Relaxed structures from a DFT study of the coincidence interface of B20 CoSi(001) with O-terminated α-quartz SiO2(0001)

They can include metastable forms and reference structures, such as a clean host or a free molecule. Learned potentials proposed many of the starting structures, and made any amorphous part.

A slab (Co81O84Si116, net moment 9 μB), relaxed in r2SCAN with the first 53 atoms held:
281
Lattice="8.7644 0 0 -4.3822 17.5288 0 0 0 34.4026" pbc="T T F"
Si 1.779 1.91 17.617
Si 1.935 6.838 17.621
Si 5.923 9.866 17.568
Si 1.665 12.05 17.618
Si -2.712 14.77 17.631
Si 5.791 0.029 17.662
Si 5.902 5.007 17.69
O 5.599 11.293 18.288
O 2.257 5.487 18.383
O 2.32 0.68 18.48
O 5.605 1.396 18.544
O -2.026 13.551 18.513
O 0.958 2.953 18.568
O -3.426 15.816 18.624
O 1.158 16.252 18.58
O 5.63 6.295 18.665
O 6.083 8.739 18.729
O 1.351 13.187 18.743
O 1.503 8 18.754
O 1.635 10.843 18.766
O 6.093 3.86 18.872
Si -2.283 12.115 19.404
Si 5.41 2.585 19.769
Si 5.689 7.503 19.907
Co 2.191 9.478 20.093
Si 1.246 11.928 20.121
Si 1.324 3.064 20.167
Si 1.353 16.142 20.227
Si -3.097 16.15 20.22
Co 2.169 0.791 20.326
Co 6.529 5.221 20.268
Co 2.159 5.287 20.269
Si 1.224 7.343 20.299
Co -2.199 9.685 20.437
Co 2.145 14.01 20.443
Co 6.538 0.801 20.487
Co -2.212 14.024 20.515
Si -0.047 0.686 20.993
Si -0.047 5.081 20.961
Si -0.059 9.455 21.034
Si 4.325 13.792 21.043
Co 3.506 2.916 21.097
Si 4.292 5.077 21.07
Si 4.324 9.534 21.07
Co -0.844 11.763 21.08
Si 4.316 0.619 21.155
Co 7.871 2.94 21.23
Co -0.959 7.318 21.16
Co 3.523 7.393 21.16
Co 3.342 11.687 21.249
Si -0.055 13.936 21.153
Co -0.933 16.084 21.303
Co 3.48 16.097 21.276
Si -0.065 9.777 6.419
Si -2.316 10.814 6.507
Si -0.199 4.073 6.586
Si 1.139 6.448 6.701
Co 6.472 8.6 6.685
Co 7.943 1.873 6.822
Si 1.405 2.292 6.771
Co 2.047 4.377 6.761
Co 2.049 8.678 6.832
Co 4.2 10.413 6.859
Co -2.898 12.946 6.894
Co -3.038 17.5 6.944
Co 5.767 0.912 7.008
Co 6.362 3.999 7.002
Co 1.638 11.239 6.969
Co 1.485 13.578 7.016
Co 3.681 14.936 7.025
Si -2.864 15.213 6.954
Co 3.691 2.172 7.101
Si 4.285 4.686 7.094
Co -0.684 14.712 7.114
Co 1.42 16.15 7.095
Si 4.371 8.16 7.328
Si 6.818 6.26 7.419
Si -0.485 12.326 7.535
Si 3.53 12.566 7.513
Si 3.364 17.238 7.63
Co 3.036 6.421 7.71
Co -0.197 7.857 7.697
Si -0.621 17.254 7.66
Si 5.964 2.552 8.598
Si 1.779 9.883 8.66
Si 1.5 14.84 8.795
Si 1.907 4.858 8.873
O -1.461 6.66 9.036
O 4.255 7.63 8.98
O -0.924 11.987 9.12
O 4.003 12.579 9.134
O 3.918 17.496 9.196
O -1.07 17.072 9.282
O 4.532 2.589 9.449
O 0.381 4.882 9.455
O 0.415 9.772 9.592
O 6.992 2.173 9.822
O 2.925 9.733 9.821
O 0.195 14.834 9.787
O 2.731 14.746 9.864
O 2.634 4.215 10.159
Si -0.635 5.864 10.213
Si 3.721 8.417 10.322
Si -0.422 10.988 10.289
Si 8.032 1.06 10.369
Si 3.703 13.558 10.385
Si -0.492 16.136 10.478
Si 3.788 3.253 10.719
O 0.595 1.858 10.832
O 5.037 14.257 10.934
O 7.173 4.983 11.141
O 0.178 6.939 11.1
O 2.789 7.38 11.13
O -1.61 10.27 11.093
O 4.909 8.942 11.25
O 0.504 11.842 11.293
O 0.595 17.012 11.275
O -1.551 15.528 11.52
O 3.091 2.119 11.625
O 4.738 4.185 11.606
O 3.006 12.728 11.575
O 7.459 0.265 11.652
Si 1.475 7.15 12.047
Si 1.556 1.993 12.131
Si 6.103 9.599 12.104
Si -2.74 14.639 12.144
Si 6.13 4.578 12.296
Si 1.67 12.24 12.331
Si 1.746 17.245 12.374
O 1.211 8.46 12.935
O -2.296 13.256 12.868
O 1.402 0.647 12.968
O 1.196 3.281 13.046
O 1.719 5.865 12.981
O -2.049 8.384 12.983
O 6.65 3.299 13.128
O 5.589 10.753 13.11
O 2.086 15.864 13.133
O 5.889 5.851 13.248
O 2.076 10.943 13.192
O 1.133 13.409 13.305
O -3.414 15.564 13.278
O 5.619 0.841 13.413
Si 1.448 4.596 13.947
Si -2.831 12.124 13.898
Si 6.187 7.242 14.001
Si 1.531 9.646 13.967
Si -3.135 16.977 14.014
Si 1.552 14.728 14.149
Si 6.052 2.201 14.168
O 4.568 12.555 14.646
O 4.802 7.699 14.694
O 0.156 9.995 14.73
O 0.115 4.873 14.827
O -1.753 16.983 14.849
O 4.743 2.79 14.888
O 2.725 4.449 14.928
O 0.252 15.266 14.925
O 4.302 17.189 14.907
O 2.663 9.218 15.017
O -1.663 11.89 14.996
O -1.43 7.017 15.109
O 7.219 1.886 15.229
O 2.712 14.348 15.208
Si 3.848 8.439 15.759
Si -0.618 10.94 15.771
Si 3.814 13.353 15.83
Si -0.648 16.29 15.796
Si 8.167 0.787 15.94
Si 3.77 3.634 15.855
Si -0.505 5.936 15.876
O 0.72 1.519 16.463
O 0.321 17.42 16.453
O 0.677 6.743 16.598
O 4.722 9.534 16.57
O 0.449 11.853 16.578
O 4.927 14.182 16.642
O 4.716 4.681 16.676
O 3.217 7.394 16.798
O -1.43 9.991 16.801
O 3.037 12.298 16.811
O 3.016 2.666 16.876
O 7.313 5.152 16.939
O -1.463 15.411 16.868
O 7.296 0.051 17.084
Co 1.258 2.038 22.414
Si 6.505 4.242 22.43
Si 2.147 4.278 22.414
Co 1.264 6.42 22.443
Co 5.625 6.383 22.399
Si 2.138 8.647 22.429
Co 1.218 10.74 22.393
Co 5.638 2.053 22.478
Si 6.48 8.62 22.462
Co 5.621 10.795 22.509
Si -2.287 12.987 22.489
Si 2.112 13.042 22.521
Co -3.161 15.172 22.518
Co 1.25 15.201 22.545
Si -2.277 17.418 22.501
Si 2.145 17.416 22.527
Si -0.916 10.83 23.247
Si 3.484 2.078 23.27
Si 7.893 2.061 23.303
Co 0.032 4.196 23.343
Si -0.879 6.417 23.252
Si 3.496 6.44 23.269
Si 3.483 10.825 23.309
Si 3.488 15.206 23.341
Co 4.387 4.197 23.354
Co 0 8.573 23.367
Co 4.392 8.571 23.369
Co -0.007 12.932 23.381
Co 4.368 12.955 23.417
Si -0.895 15.198 23.359
Co 0.015 17.354 23.428
Co 4.395 17.357 23.409
Co 2.186 0.766 24.638
Co 2.193 5.126 24.616
Co 6.57 5.133 24.598
Co -2.187 9.501 24.614
Co 2.17 9.513 24.613
Co 6.568 0.764 24.662
Si 1.299 2.89 24.712
Si 5.677 2.888 24.724
Si 1.307 7.259 24.693
Si 5.675 7.252 24.699
Si 1.283 11.64 24.724
Si 5.673 11.643 24.737
Co -2.2 13.879 24.665
Co 2.194 13.882 24.683
Si -3.088 16.028 24.753
Si 1.298 16.03 24.77
Si -0.068 0.691 25.549
Co 3.428 2.919 25.534
Co 7.809 2.916 25.537
Si -0.069 5.059 25.499
Si 4.308 5.069 25.51
Co -0.963 7.305 25.503
Co 3.428 7.298 25.518
Si -0.074 9.446 25.525
Si 4.299 9.449 25.523
Co -0.958 11.661 25.549
Co 3.405 11.674 25.542
Si -0.072 13.819 25.549
Si 4.298 0.695 25.557
Si 4.309 13.828 25.562
Co -0.962 16.055 25.575
Co 3.427 16.064 25.58
Co 1.296 1.986 26.822
Co 5.673 1.987 26.83
Co 1.286 6.354 26.786
Co 5.682 6.354 26.794
Co 1.296 10.727 26.816
Co 5.672 10.723 26.814
Co -3.091 15.115 26.853
Co 1.287 15.113 26.855
Si 2.167 4.219 27.076
Si 6.551 4.215 27.089
Si 2.167 8.574 27.091
Si 6.555 8.58 27.094
Si -2.218 12.959 27.106
Si 2.162 12.97 27.1
Si -2.221 17.363 27.111
Si 2.162 17.364 27.12
Co -0.027 4.165 27.642
Co 4.354 4.168 27.645
Co -0.022 8.525 27.648
Co 4.356 8.522 27.648
Si 3.53 1.997 27.712
Si 7.917 1.993 27.708
Si -0.85 6.364 27.68
Si 3.526 6.364 27.677
Si -0.858 10.718 27.699
Si 3.535 10.729 27.707
Co -0.03 12.898 27.674
Co 4.352 12.904 27.683
Si -0.853 15.117 27.735
Si 3.532 15.125 27.739
Co -0.035 17.305 27.679
Co 4.351 17.31 27.68

A slab (Co80O84Si115), relaxed in r2SCAN with the first 53 atoms held:
279
Lattice="8.7644 0 0 -4.3822 17.5288 0 0 0 34.0198" pbc="T T F"
Si 1.779 1.91 15.215
Si 1.935 6.838 15.219
Si 5.923 9.866 15.166
Si 1.665 12.05 15.217
Si -2.712 14.77 15.23
Si 5.791 0.029 15.26
Si 5.902 5.007 15.288
O 5.599 11.293 15.887
O 2.257 5.487 15.981
O 2.32 0.68 16.078
O 5.605 1.396 16.143
O -2.026 13.551 16.111
O 0.958 2.953 16.166
O -3.426 15.816 16.222
O 1.158 16.252 16.178
O 5.63 6.295 16.263
O 6.083 8.739 16.328
O 1.351 13.187 16.341
O 1.503 8 16.352
O 1.635 10.843 16.365
O 6.093 3.86 16.47
Si -2.283 12.115 17.003
Si 5.41 2.585 17.368
Si 5.689 7.503 17.505
Co 2.191 9.478 17.692
Si 1.246 11.928 17.719
Si 1.324 3.064 17.765
Si 1.353 16.142 17.826
Si -3.097 16.15 17.818
Co 2.169 0.791 17.924
Co 6.529 5.221 17.867
Co 2.159 5.287 17.867
Si 1.224 7.343 17.898
Co -2.199 9.685 18.035
Co 2.145 14.01 18.042
Co 6.538 0.801 18.085
Co -2.212 14.024 18.113
Si -0.047 0.686 18.592
Si -0.047 5.081 18.56
Si -0.059 9.455 18.633
Si 4.325 13.792 18.641
Co 3.506 2.916 18.695
Si 4.292 5.077 18.669
Si 4.324 9.534 18.668
Co -0.844 11.763 18.679
Si 4.316 0.619 18.753
Co 7.871 2.94 18.828
Co -0.959 7.318 18.759
Co 3.523 7.393 18.758
Co 3.342 11.687 18.847
Si -0.055 13.936 18.751
Co -0.933 16.084 18.901
Co 3.48 16.097 18.875
O 3.812 3.421 6.531
O -0.6 5.707 6.462
O 3.686 8.287 6.523
O -0.435 11.171 6.57
O -0.52 16.118 6.605
O 7.206 1.204 6.702
O 3.533 13.003 6.668
O 6.504 2.244 7.617
Si 3.564 3.71 8.048
O 2.347 4.959 8.037
Si -0.222 5.561 7.971
Si 3.525 8.748 8.011
O 1.071 9.507 8.011
Si -0.165 10.725 8.046
O 2.313 14.999 7.972
O 1.08 4.409 8.069
O 2.352 10.032 8.05
Si 3.464 13.707 8.066
O 1.03 14.462 8.089
Si -0.195 15.682 8.071
Si 7.694 1.319 8.26
O 0.33 1.948 8.628
O 4.795 14.474 8.587
O 4.795 9.453 8.726
O 0.374 6.835 8.772
O -1.361 9.959 8.823
O 4.756 4.402 8.91
O 7.42 4.882 8.937
O -1.367 14.929 8.899
O 2.918 2.527 8.971
O 2.959 7.641 9.066
O 0.399 11.841 9.078
O 0.4 16.837 9.058
O 7.317 0.174 9.306
O 2.95 12.795 9.313
Si -2.747 14.566 9.626
Si 1.537 2.149 9.696
Si 6.1 9.545 9.653
Si 6.104 4.514 9.779
Si 1.589 7.17 9.765
Si 1.638 12.208 10.025
Si 1.62 17.106 10.053
O 6.415 8.124 10.374
O -2.528 13.166 10.414
O 1.662 0.752 10.477
O 6.41 3.082 10.505
O 1.894 5.877 10.698
O 1.098 8.361 10.746
O -3.121 15.676 10.749
O 1.168 3.295 10.782
O 2.1 10.871 10.824
O 2.091 15.756 10.806
O 5.785 10.605 10.851
O 5.853 5.612 10.956
O 5.528 0.673 11.149
O 1.102 13.292 11.117
Si 6.067 7.094 11.548
Si -2.856 12.059 11.518
Si -2.995 17.082 11.503
Si 1.465 4.635 11.615
Si 1.502 9.624 11.632
Si 5.97 2.114 11.721
Si 1.545 14.655 11.845
O 4.714 7.584 12.305
O 4.535 12.428 12.306
O 0.104 4.952 12.438
O 0.133 10.061 12.369
O 4.392 17.293 12.358
O 4.724 2.759 12.511
O -1.714 17.071 12.492
O 0.269 15.264 12.619
O 7.223 1.912 12.736
O 2.679 4.436 12.667
O -1.509 7.045 12.672
O 2.62 9.222 12.727
O -1.681 12 12.657
O 2.725 14.321 12.909
Si 8.173 0.807 13.442
Si 3.835 8.404 13.361
Si -0.645 11.009 13.383
Si -0.649 16.317 13.415
Si 3.771 3.602 13.485
Si -0.545 6.01 13.456
Si 3.828 13.292 13.458
O 0.696 1.523 14.085
O 0.285 17.452 14.107
O 0.64 6.79 14.238
O 4.754 9.479 14.164
O 0.429 11.901 14.219
O 4.71 4.651 14.315
O 4.945 14.133 14.265
O -1.421 10.042 14.44
O 3.056 2.634 14.542
O 7.302 5.202 14.544
O 3.238 7.38 14.454
O 3.065 12.253 14.475
O -1.478 15.445 14.494
O 7.27 0.063 14.592
Co 1.282 2.05 19.997
Si 2.153 4.283 20.011
Si 6.482 4.276 19.972
Co 1.28 6.423 20.031
Co 5.626 6.433 20.006
Si 6.486 8.648 20.047
Si 2.135 8.675 20.01
Co 1.204 10.762 20.005
Co 5.637 2.074 20.05
Co 5.644 10.81 20.103
Si -2.282 12.984 20.084
Si 2.107 13.041 20.097
Co -3.157 15.187 20.09
Co 1.256 15.206 20.145
Si -2.271 17.425 20.093
Si 2.14 17.425 20.121
Si -0.889 6.437 20.85
Si 3.496 2.077 20.868
Si 7.889 2.076 20.885
Co 0.036 4.211 20.922
Co 4.378 4.203 20.93
Si 3.506 6.462 20.866
Co 0.001 8.573 20.938
Si -0.907 10.827 20.855
Si 3.489 10.827 20.899
Si 3.496 15.209 20.939
Co 4.386 8.597 20.957
Co -0.008 12.952 20.98
Co 4.368 12.954 20.985
Si -0.897 15.207 20.955
Co 0.002 17.354 21.007
Co 4.398 17.364 20.987
Co 2.185 0.76 22.24
Co 2.19 5.126 22.205
Co 6.563 5.122 22.182
Co -2.203 9.497 22.219
Co 2.169 9.507 22.208
Co -2.206 13.874 22.249
Co 6.574 0.755 22.252
Si 1.316 2.889 22.266
Si 5.699 2.888 22.266
Si 1.315 7.261 22.26
Si 5.693 7.256 22.258
Si 1.299 11.631 22.282
Si 5.686 11.639 22.298
Co 2.176 13.876 22.261
Si -3.074 16.029 22.311
Si 1.312 16.034 22.331
Si -0.059 0.704 23.106
Si 4.315 0.707 23.112
Co 3.452 2.939 23.138
Co 7.837 2.941 23.134
Si -0.062 5.083 23.059
Si 4.323 5.08 23.068
Co -0.935 7.312 23.119
Co 3.446 7.314 23.129
Si -0.068 9.456 23.076
Si 4.312 9.461 23.087
Si -0.067 13.835 23.116
Si 4.317 13.836 23.113
Co -0.939 11.688 23.15
Co 3.434 11.69 23.157
Co -0.939 16.079 23.18
Co 3.451 16.079 23.179
Co 1.251 2.024 24.425
Co 5.632 2.026 24.424
Co 1.247 6.397 24.405
Co 5.631 6.396 24.404
Co 1.24 10.77 24.428
Co 5.625 10.773 24.43
Co -3.138 15.157 24.448
Si 2.132 4.257 24.467
Si 6.515 4.257 24.462
Si 2.127 8.629 24.472
Si 6.512 8.627 24.472
Si -2.253 13.007 24.502
Si 2.125 13.007 24.505
Co 1.242 15.158 24.454
Si -2.253 17.404 24.5
Si 2.131 17.404 24.502
Si 3.496 2.08 25.296
Si 7.879 2.08 25.294
Co -0.003 4.231 25.29
Co 4.38 4.23 25.292
Si -0.886 6.455 25.276
Si 3.497 6.454 25.28
Co -0.007 8.604 25.296
Co 4.375 8.605 25.298
Si -0.89 10.831 25.299
Si 3.491 10.832 25.301
Co -0.01 12.986 25.325
Co 4.375 12.986 25.324
Si -0.89 15.219 25.321
Si 3.494 15.219 25.32
Co -0.004 17.378 25.322
Co 4.379 17.378 25.321
Co 2.133 0.764 26.602
Co 6.515 0.765 26.601
Co 2.132 5.141 26.576
Co 6.515 5.141 26.574
Co -2.253 9.511 26.587
Co 2.129 9.511 26.586
Co -2.252 13.897 26.61
Co 2.131 13.897 26.611
Si 1.29 2.917 26.809
Si 5.673 2.918 26.81
Si 1.289 7.287 26.802
Si 5.672 7.286 26.804
Si 1.289 11.663 26.823
Si 5.671 11.663 26.823
Si -3.091 16.058 26.83
Si 1.291 16.058 26.831
Si -0.096 0.798 27.437
Si 4.286 0.797 27.438
Co 3.479 2.979 27.381
Co 7.861 2.979 27.379
Si -0.096 5.172 27.414
Si 4.287 5.171 27.416
Co -0.905 7.348 27.371
Co 3.477 7.347 27.372
Si -0.099 9.542 27.424
Si 4.284 9.542 27.426
Co -0.906 11.724 27.392
Co 3.476 11.725 27.392
Si -0.099 13.931 27.447
Si 4.284 13.931 27.446
Co -0.904 16.12 27.403
Co 3.479 16.121 27.401

A slab (Co80O84Si115, net moment 15.4 μB), relaxed in r2SCAN with the first 53 atoms held:
279
Lattice="8.7644 0 0 -4.3822 17.5288 0 0 0 34.0198" pbc="T T F"
Si 1.779 1.91 15.215
Si 1.935 6.838 15.219
Si 5.923 9.866 15.166
Si 1.665 12.05 15.217
Si -2.712 14.77 15.23
Si 5.791 0.029 15.26
Si 5.902 5.007 15.288
O 5.599 11.293 15.887
O 2.257 5.487 15.981
O 2.32 0.68 16.078
O 5.605 1.396 16.143
O -2.026 13.551 16.111
O 0.958 2.953 16.166
O -3.426 15.816 16.222
O 1.158 16.252 16.178
O 5.63 6.295 16.263
O 6.083 8.739 16.328
O 1.351 13.187 16.341
O 1.503 8 16.352
O 1.635 10.843 16.365
O 6.093 3.86 16.47
Si -2.283 12.115 17.003
Si 5.41 2.585 17.368
Si 5.689 7.503 17.505
Co 2.191 9.478 17.692
Si 1.246 11.928 17.719
Si 1.324 3.064 17.765
Si 1.353 16.142 17.826
Si -3.097 16.15 17.818
Co 2.169 0.791 17.924
Co 6.529 5.221 17.867
Co 2.159 5.287 17.867
Si 1.224 7.343 17.898
Co -2.199 9.685 18.035
Co 2.145 14.01 18.042
Co 6.538 0.801 18.085
Co -2.212 14.024 18.113
Si -0.047 0.686 18.592
Si -0.047 5.081 18.56
Si -0.059 9.455 18.633
Si 4.325 13.792 18.641
Co 3.506 2.916 18.695
Si 4.292 5.077 18.669
Si 4.324 9.534 18.668
Co -0.844 11.763 18.679
Si 4.316 0.619 18.753
Co 7.871 2.94 18.828
Co -0.959 7.318 18.759
Co 3.523 7.393 18.758
Co 3.342 11.687 18.847
Si -0.055 13.936 18.751
Co -0.933 16.084 18.901
Co 3.48 16.097 18.875
O 3.847 3.489 6.531
O -0.759 5.765 6.496
O -0.455 11.105 6.549
O 3.689 8.123 6.603
O -0.421 16.073 6.567
O 7.14 1.267 6.725
O 3.512 12.855 6.773
O 6.397 2.265 7.745
O 1.09 4.449 7.745
O 1.154 9.534 7.78
O 1.086 14.443 7.92
O 2.407 15.056 7.925
O 2.391 5.028 8.028
Si -0.181 5.532 7.985
Si -0.071 10.657 8.05
Si 3.534 3.784 8.094
Si 3.534 8.798 8.063
O 2.461 10.097 8.073
Si 3.468 13.759 8.107
Si -0.1 15.625 8.08
Si 7.65 1.364 8.261
O 4.855 14.471 8.525
O 0.3 2.001 8.608
O 0.433 6.816 8.744
O 4.873 9.465 8.664
O -1.308 9.951 8.803
O -1.332 14.92 8.842
O 2.895 2.534 8.907
O 4.761 4.418 8.928
O 7.418 4.91 8.919
O 0.473 11.819 9.027
O 0.45 16.811 9.032
O 3.006 7.641 9.067
O 7.362 0.181 9.306
O 2.988 12.826 9.34
Si 6.146 9.565 9.642
Si -2.713 14.599 9.598
Si 1.509 2.201 9.665
Si 6.118 4.528 9.79
Si 1.615 7.201 9.762
Si 1.66 12.229 10.027
Si 1.663 17.114 10.041
O 6.437 8.154 10.381
O -2.512 13.224 10.427
O 1.642 0.843 10.507
O 6.433 3.109 10.519
O 1.103 8.461 10.636
O 1.172 3.412 10.681
O -3.093 15.757 10.657
O 1.898 5.977 10.776
O 5.81 10.657 10.794
O 2.119 15.776 10.818
O 5.87 5.642 10.943
O 2.116 10.938 10.888
O 5.527 0.693 11.104
O 1.069 13.343 11.052
Si -2.837 12.09 11.511
Si -2.984 17.125 11.487
Si 1.472 4.678 11.618
Si 6.086 7.116 11.554
Si 1.506 9.651 11.625
Si 5.978 2.116 11.716
Si 1.544 14.669 11.836
O 4.732 7.599 12.302
O 4.552 12.43 12.302
O 0.101 4.943 12.441
O 0.129 10.049 12.364
O 4.407 17.282 12.356
O 4.73 2.754 12.504
O -1.694 17.082 12.457
O 2.691 4.421 12.642
O -1.657 12.008 12.635
O 0.272 15.273 12.611
O 7.234 1.895 12.716
O -1.486 7.054 12.665
O 2.619 9.189 12.693
O 2.719 14.29 12.884
Si 8.18 0.796 13.442
Si 3.839 8.403 13.363
Si -0.637 11.011 13.379
Si -0.65 16.326 13.408
Si 3.778 3.599 13.482
Si -0.539 6.01 13.461
Si 3.832 13.283 13.459
O 0.698 1.523 14.079
O 0.286 17.455 14.101
O 0.655 6.79 14.216
O 4.75 9.492 14.155
O 0.442 11.905 14.196
O 4.721 4.653 14.295
O 4.941 14.137 14.258
O 3.241 7.38 14.447
O -1.427 10.051 14.426
O 3.051 2.635 14.53
O 7.304 5.209 14.544
O 3.068 12.246 14.47
O -1.493 15.451 14.468
O 7.268 0.054 14.579
Co 1.259 2.047 20.019
Si 2.151 4.283 20.013
Si 6.481 4.253 20.006
Co 5.615 6.39 20.033
Si 2.136 8.649 20.031
Co 1.218 10.747 19.983
Co 5.629 2.062 20.056
Co 1.246 6.409 20.054
Si 6.468 8.621 20.056
Co 5.617 10.802 20.112
Si -2.287 12.984 20.084
Si 2.101 13.036 20.105
Co -3.164 15.173 20.11
Si -2.276 17.422 20.087
Si 2.141 17.421 20.124
Co 1.238 15.199 20.155
Si -0.919 10.829 20.847
Si 3.487 2.084 20.869
Si 7.88 2.07 20.899
Co 4.379 4.195 20.95
Si -0.901 6.437 20.86
Si 3.492 6.455 20.878
Si 3.473 10.819 20.913
Si 3.491 15.215 20.94
Co 0.024 4.203 20.96
Co -0.01 8.575 20.959
Co 4.383 8.587 20.97
Co -0.003 12.939 20.987
Co 4.362 12.955 21.007
Si -0.913 15.203 20.958
Co -0.002 17.35 21.029
Co 4.4 17.368 20.996
Co 2.187 0.764 22.228
Co 2.175 5.132 22.211
Co 6.563 5.114 22.186
Co -2.202 9.494 22.214
Co 2.146 9.51 22.215
Co 6.556 0.765 22.255
Si 1.311 2.895 22.291
Si 5.683 2.884 22.287
Si 5.676 7.248 22.28
Si 1.3 7.261 22.287
Si 1.283 11.63 22.306
Si 5.678 11.64 22.314
Co -2.224 13.878 22.252
Co 2.179 13.877 22.257
Si -3.091 16.025 22.323
Si 1.304 16.038 22.349
Si -0.08 0.697 23.124
Si 4.308 0.709 23.137
Si -0.068 5.093 23.09
Si 4.309 5.08 23.095
Co -0.952 7.331 23.136
Co 3.434 7.311 23.146
Si -0.075 9.463 23.102
Si 4.29 9.456 23.104
Si -0.089 13.832 23.129
Si 4.311 13.843 23.139
Co 3.443 2.94 23.169
Co 7.822 2.961 23.159
Co -0.951 11.684 23.167
Co 3.417 11.708 23.169
Co -0.958 16.1 23.189
Co 3.438 16.08 23.194
Co 1.225 2.011 24.432
Co 5.615 2.021 24.447
Co 1.23 6.398 24.433
Co 5.622 6.388 24.427
Co 5.605 10.758 24.437
Si 2.12 4.258 24.493
Si 6.505 4.255 24.505
Si 2.121 8.624 24.504
Si 6.503 8.621 24.513
Co 1.232 10.764 24.451
Si -2.259 13.005 24.526
Si 2.119 13.005 24.542
Co 1.223 15.145 24.46
Co -3.147 15.155 24.469
Si -2.261 17.4 24.542
Si 2.124 17.401 24.532
Si 3.487 2.078 25.334
Si 7.872 2.078 25.332
Co -0.005 4.216 25.317
Co 4.374 4.215 25.318
Si 3.491 6.449 25.307
Si -0.892 6.451 25.307
Co -0.015 8.603 25.328
Co 4.364 8.6 25.325
Si -0.897 10.831 25.328
Si 3.489 10.831 25.333
Co -0.019 12.985 25.349
Si -0.894 15.219 25.349
Si 3.489 15.219 25.349
Co 4.371 12.985 25.351
Co -0.011 17.38 25.354
Co 4.367 17.378 25.35
Co 2.126 0.791 26.628
Co 6.51 0.79 26.627
Co 2.129 5.156 26.593
Co 6.511 5.158 26.598
Co -2.257 9.534 26.608
Co 2.127 9.532 26.609
Co -2.255 13.919 26.629
Co 2.126 13.922 26.631
Si 1.247 2.933 26.895
Si 5.63 2.932 26.893
Si 1.257 7.3 26.861
Si 5.637 7.302 26.865
Si 1.254 11.678 26.887
Si 5.637 11.679 26.89
Si -3.128 16.072 26.894
Si 1.255 16.074 26.898
Co -0.932 7.358 27.445
Co 3.45 7.354 27.445
Si -0.114 0.779 27.516
Si 4.268 0.78 27.517
Co 3.442 2.991 27.464
Co 7.824 2.992 27.463
Si -0.107 5.158 27.484
Si 4.275 5.157 27.486
Si -0.111 9.53 27.492
Si 4.27 9.526 27.494
Co -0.934 11.738 27.458
Co 3.449 11.739 27.459
Si -0.115 13.915 27.513
Si 4.269 13.918 27.513
Co -0.933 16.133 27.468
Co 3.45 16.133 27.468
